Relaxed structures: P-3m1 CaO2H2(0001) on P63/m Ca5P3O12F(0001)

7 cells of CaO2H2(0001) on 1 of Ca5P3O12F(0001), with [41-50] along [11-20]; the film is strained by −1.4% and −1.4% in the plane and +1.0% along its normal. The learned potential PET-MAD placed the film on the substrate, for up to three pairs of terminations. DFT then relaxed up to 6 Å on each side of the interface, with the rest of the substrate held and the rest of the film rigid, and the same atoms of each slab alone.

The interface (58 Ca, 6 F, 56 H, 128 O and 18 P atoms), relaxed in r2SCAN+rVV10:
266
Lattice="9.3198 0 0 -4.6599 8.0712 0 0 0 53.76" pbc="T T F"
Ca -0.002 5.385 7.026
O 0.599 2.979 7.171
O -2.385 6.06 7.171
O 1.78 7.106 7.177
F 9.316 0.003 8.286
O 5.794 1.25 8.326
O 2.843 2.431 8.318
O 5.342 4.39 8.322
P 1.505 3.161 8.411
P -2.68 5.188 8.414
P 1.169 7.797 8.417
Ca 2.273 0.076 8.515
Ca 8.113 1.938 8.515
Ca 3.584 6.063 8.516
O -1.429 4.275 8.583
O 1.674 4.7 8.576
O -0.251 7.175 8.578
O 0.726 2.654 9.649
O -2.732 6.121 9.649
O 1.994 7.368 9.655
Ca 4.656 2.688 9.898
Ca 0.002 5.382 10.239
O 2.745 0.689 10.642
O 7.361 2.03 10.645
O 3.88 5.354 10.643
O 4.924 0.996 11.815
O 3.061 3.311 11.815
O 5.997 3.764 11.811
P 3.574 0.254 11.859
Ca 1.086 2.004 11.864
P 7.316 2.968 11.859
O -0.786 3.91 11.876
P 3.091 4.85 11.86
O 1.667 5.435 11.878
Ca -3.469 6.124 11.866
O -0.881 6.799 11.874
Ca 2.382 8.01 11.867
F -4.657 8.069 11.888
O 2.783 0.693 13.102
O 7.328 2.063 13.102
O 3.869 5.314 13.102
Ca 4.66 2.69 13.585
Ca 0 5.381 13.575
O 0.791 2.757 14.058
O -2.668 6.008 14.058
O 1.877 7.378 14.058
F 0 0 15.295
Ca 2.283 0.06 15.295
O 5.542 1.277 15.295
Ca 8.126 1.947 15.295
O 2.995 2.633 15.295
P 1.577 3.216 15.295
O 5.443 4.161 15.295
O -1.344 4.298 15.295
O 1.61 4.758 15.295
P -2.663 5.098 15.295
Ca 3.571 6.064 15.295
O -0.266 7.086 15.295
P 1.086 7.828 15.295
O 0.791 2.757 16.532
O -2.668 6.008 16.532
O 1.877 7.378 16.532
Ca 4.66 2.69 17.005
Ca 0 5.381 17.014
O 2.783 0.693 17.487
O 7.328 2.063 17.487
O 3.869 5.314 17.487
F 0 0 18.725
P 3.574 0.243 18.725
O 4.926 0.985 18.725
Ca 1.089 2.007 18.725
P 7.323 2.974 18.725
O 3.05 3.313 18.725
O 6.004 3.774 18.725
O -0.783 3.91 18.725
P 3.083 4.855 18.725
O 1.665 5.438 18.725
Ca -3.466 6.124 18.725
O -0.882 6.794 18.725
Ca 2.377 8.011 18.725
O 2.783 0.693 19.962
O 7.328 2.063 19.962
O 3.869 5.314 19.962
Ca 4.66 2.69 20.444
Ca 0 5.381 20.435
O 0.791 2.757 20.917
O -2.668 6.008 20.917
O 1.877 7.378 20.917
F 0.003 0.003 22.095
O 5.513 1.281 22.142
O 3.011 2.653 22.144
P 1.584 3.219 22.147
O 5.451 4.134 22.141
P -2.668 5.09 22.148
P 1.082 7.835 22.149
Ca 2.298 0.075 22.164
Ca 8.102 1.949 22.168
O -1.337 4.31 22.187
O 1.596 4.761 22.183
Ca 3.58 6.047 22.165
O -0.257 7.069 22.19
O 0.809 2.704 23.376
O -2.735 6.019 23.375
O 1.925 7.432 23.374
Ca 4.657 2.691 23.917
Ca -0.002 5.369 23.989
O 2.993 0.866 24.329
O 7.065 2.164 24.338
O 3.915 5.043 24.33
F 9.31 0.003 25.164
Ca 1.068 2.005 25.499
O -0.643 3.745 25.54
O 1.729 5.633 25.521
Ca -3.46 6.148 25.503
O -1.084 6.747 25.52
Ca 2.379 7.991 25.506
P 3.482 0.192 25.642
P 3.087 4.952 25.642
P 7.401 2.919 25.655
O 4.848 0.847 25.99
O 2.966 3.439 25.98
O 6.157 3.788 25.995
O 2.407 0.516 26.71
O 7.634 1.825 26.727
O 3.906 5.71 26.715
Ca 4.651 2.691 27.49
H 9.291 0.004 28.011
H 0.596 3.708 28.097
H -1.805 5.614 28.106
H 1.074 6.785 28.101
H 3.017 0.946 28.182
H 6.958 2.148 28.197
H 3.955 4.966 28.187
O 9.293 0 28.973
O 3.422 1.299 29.011
O 6.449 2.332 29.024
O 0.647 3.484 29.032
O 4.043 4.435 29.016
O -2.011 5.731 29.04
O 1.27 6.917 29.034
Ca -0.714 1.916 30.087
Ca 3.313 6.514 30.076
Ca -2.681 7.703 30.078
Ca -0.028 5.378 30.236
Ca 5.298 0.725 30.279
Ca 2.597 3.094 30.265
Ca 5.999 4.245 30.288
O 7.337 0.345 31.304
O 1.257 1.514 31.301
O 5.305 6.205 31.303
O 4.626 2.689 31.391
O -1.325 3.8 31.376
O 1.988 5.04 31.365
O -0.746 7.293 31.369
H 7.377 0.31 32.266
H 1.205 1.509 32.263
H -1.278 3.717 32.334
H 2.051 5.123 32.323
H 5.297 6.261 32.265
H -0.844 7.288 32.328
H 4.615 2.669 32.355
H 9.289 0.008 32.857
H 3.254 1.154 32.858
H 6.621 2.281 32.858
H 0.689 3.516 32.861
H 3.99 4.612 32.858
H -2.032 5.697 32.86
H 1.229 6.941 32.86
O 9.282 0.001 33.821
O 3.291 1.154 33.821
O 6.619 2.307 33.821
O 0.628 3.46 33.821
O 3.957 4.613 33.821
O -2.035 5.766 33.821
O 1.294 6.919 33.821
Ca 5.288 0.77 34.99
Ca -0.703 1.923 34.99
Ca 2.625 3.076 34.99
Ca 5.954 4.229 34.99
Ca -0.038 5.382 34.99
Ca 3.291 6.535 34.99
Ca -2.701 7.688 34.99
O 7.284 0.384 36.16
O 1.293 1.537 36.16
O 4.622 2.69 36.16
O -1.37 3.843 36.16
O 1.959 4.996 36.16
O 5.287 6.149 36.16
O -0.704 7.302 36.16
H 7.287 0.386 37.127
H 1.295 1.539 37.127
H 4.624 2.692 37.127
H -1.368 3.845 37.127
H 1.961 4.998 37.127
H 5.289 6.151 37.127
H -0.702 7.304 37.127
H 9.283 0.004 37.629
H 3.292 1.157 37.629
H 6.62 2.31 37.629
H 0.629 3.463 37.629
H 3.957 4.616 37.629
H -2.034 5.769 37.629
H 1.295 6.922 37.629
O 9.282 0.001 38.596
O 3.291 1.154 38.596
O 6.619 2.307 38.596
O 0.628 3.46 38.596
O 3.957 4.613 38.596
O -2.035 5.766 38.596
O 1.294 6.919 38.596
Ca 5.288 0.77 39.766
Ca -0.703 1.923 39.766
Ca 2.625 3.076 39.766
Ca 5.954 4.229 39.766
Ca -0.038 5.382 39.766
Ca 3.291 6.535 39.766
Ca -2.701 7.688 39.766
O 7.284 0.384 40.935
O 1.293 1.537 40.935
O 4.622 2.69 40.935
O -1.37 3.843 40.935
O 1.959 4.996 40.935
O 5.287 6.149 40.935
O -0.704 7.302 40.935
H 7.288 0.386 41.897
H 1.296 1.539 41.897
H 4.625 2.692 41.897
H -1.366 3.845 41.897
H 1.962 4.998 41.897
H 5.29 6.152 41.897
H -0.701 7.304 41.897
H 9.291 0.007 42.475
H 3.3 1.16 42.475
H 6.628 2.313 42.475
H 0.637 3.466 42.475
H 3.965 4.619 42.475
H -2.026 5.772 42.475
H 1.302 6.925 42.475
O 9.288 0.01 43.437
O 3.296 1.163 43.437
O 6.625 2.316 43.437
O 0.634 3.469 43.437
O 3.962 4.622 43.437
O -2.029 5.775 43.437
O 1.299 6.928 43.437
Ca 5.294 0.779 44.608
Ca -0.697 1.932 44.608
Ca 2.631 3.085 44.608
Ca 5.96 4.238 44.608
Ca -0.032 5.391 44.608
Ca 3.297 6.544 44.608
Ca -2.694 7.697 44.608
O 7.29 0.392 45.761
O 1.299 1.545 45.761
O 4.627 2.698 45.761
O -1.364 3.851 45.761
O 1.964 5.004 45.761
O 5.293 6.157 45.761
O -0.698 7.31 45.761
H 7.301 0.398 46.718
H 1.31 1.551 46.718
H 4.638 2.704 46.718
H -1.353 3.857 46.718
H 1.975 5.01 46.718
H 5.304 6.163 46.718
H -0.687 7.316 46.718

The strained slab of P-3m1 CaO2H2(0001) alone (28 Ca, 56 H and 56 O atoms), relaxed in r2SCAN+rVV10:
140
Lattice="9.3198 0 0 -4.6599 8.0712 0 0 0 32" pbc="T T F"
H 9.289 0.004 6.672
H 3.298 1.157 6.672
H 6.626 2.31 6.672
H 0.635 3.463 6.672
H 3.964 4.617 6.672
H -2.028 5.769 6.672
H 1.301 6.923 6.672
O 9.285 0.009 7.63
O 3.294 1.162 7.63
O 6.622 2.315 7.63
O 0.631 3.468 7.63
O 3.959 4.621 7.63
O -2.032 5.774 7.63
O 1.297 6.927 7.63
Ca 5.291 0.777 8.785
Ca -0.7 1.93 8.785
Ca 2.628 3.083 8.785
Ca 5.957 4.236 8.785
Ca -0.034 5.389 8.785
Ca 3.294 6.542 8.785
Ca -2.697 7.695 8.785
O 7.288 0.393 9.948
O 1.297 1.546 9.948
O 4.625 2.699 9.948
O -1.366 3.852 9.948
O 1.963 5.005 9.948
O 5.291 6.158 9.948
O -0.7 7.311 9.948
H 7.288 0.391 10.911
H 1.296 1.544 10.911
H 4.625 2.697 10.911
H -1.366 3.85 10.911
H 1.962 5.003 10.911
H 5.291 6.156 10.911
H -0.701 7.309 10.911
H 9.274 0.004 11.479
H 3.282 1.157 11.479
H 6.611 2.31 11.479
H 0.619 3.463 11.479
H 3.948 4.617 11.479
H -2.043 5.769 11.479
H 1.285 6.923 11.479
O 9.271 0.006 12.442
O 3.28 1.159 12.442
O 6.608 2.312 12.442
O 0.617 3.465 12.442
O 3.946 4.618 12.442
O -2.046 5.771 12.442
O 1.283 6.925 12.442
Ca 5.277 0.775 13.612
Ca -0.714 1.928 13.612
Ca 2.614 3.081 13.612
Ca 5.942 4.234 13.612
Ca -0.049 5.387 13.612
Ca 3.28 6.54 13.612
Ca -2.712 7.693 13.612
O 7.273 0.389 14.782
O 1.282 1.542 14.782
O 4.611 2.695 14.782
O -1.381 3.848 14.782
O 1.948 5.002 14.782
O 5.276 6.154 14.782
O -0.715 7.308 14.782
H 7.276 0.391 15.749
H 1.284 1.544 15.749
H 4.613 2.697 15.749
H -1.379 3.85 15.749
H 1.95 5.003 15.749
H 5.278 6.156 15.749
H -0.713 7.309 15.749
H 9.272 0.009 16.251
H 3.281 1.162 16.251
H 6.609 2.315 16.251
H 0.618 3.468 16.251
H 3.946 4.621 16.251
H -2.045 5.774 16.251
H 1.284 6.927 16.251
O 9.271 0.006 17.218
O 3.28 1.159 17.218
O 6.608 2.312 17.218
O 0.617 3.465 17.218
O 3.946 4.618 17.218
O -2.046 5.771 17.218
O 1.283 6.925 17.218
Ca 5.277 0.775 18.387
Ca -0.714 1.928 18.387
Ca 2.614 3.081 18.387
Ca 5.942 4.234 18.387
Ca -0.049 5.387 18.387
Ca 3.28 6.54 18.387
Ca -2.712 7.693 18.387
O 7.273 0.389 19.557
O 1.282 1.542 19.557
O 4.611 2.695 19.557
O -1.381 3.848 19.557
O 1.948 5.002 19.557
O 5.276 6.154 19.557
O -0.715 7.308 19.557
H 7.277 0.392 20.518
H 1.285 1.544 20.518
H 4.614 2.697 20.518
H -1.377 3.851 20.518
H 1.951 5.004 20.518
H 5.279 6.157 20.518
H -0.712 7.31 20.518
H 9.28 0.012 21.097
H 3.289 1.165 21.097
H 6.617 2.318 21.097
H 0.626 3.471 21.097
H 3.954 4.624 21.097
H -2.037 5.777 21.097
H 1.291 6.93 21.097
O 9.277 0.015 22.058
O 3.285 1.168 22.058
O 6.614 2.321 22.058
O 0.623 3.474 22.058
O 3.951 4.627 22.058
O -2.04 5.78 22.058
O 1.288 6.933 22.058
Ca 5.283 0.784 23.23
Ca -0.708 1.937 23.23
Ca 2.62 3.09 23.23
Ca 5.949 4.243 23.23
Ca -0.043 5.396 23.23
Ca 3.286 6.549 23.23
Ca -2.705 7.702 23.23
O 7.279 0.397 24.383
O 1.288 1.55 24.383
O 4.616 2.703 24.383
O -1.375 3.856 24.383
O 1.953 5.009 24.383
O 5.282 6.162 24.383
O -0.709 7.315 24.383
H 7.29 0.403 25.34
H 1.299 1.556 25.34
H 4.627 2.709 25.34
H -1.364 3.862 25.34
H 1.964 5.015 25.34
H 5.293 6.168 25.34
H -0.698 7.321 25.34
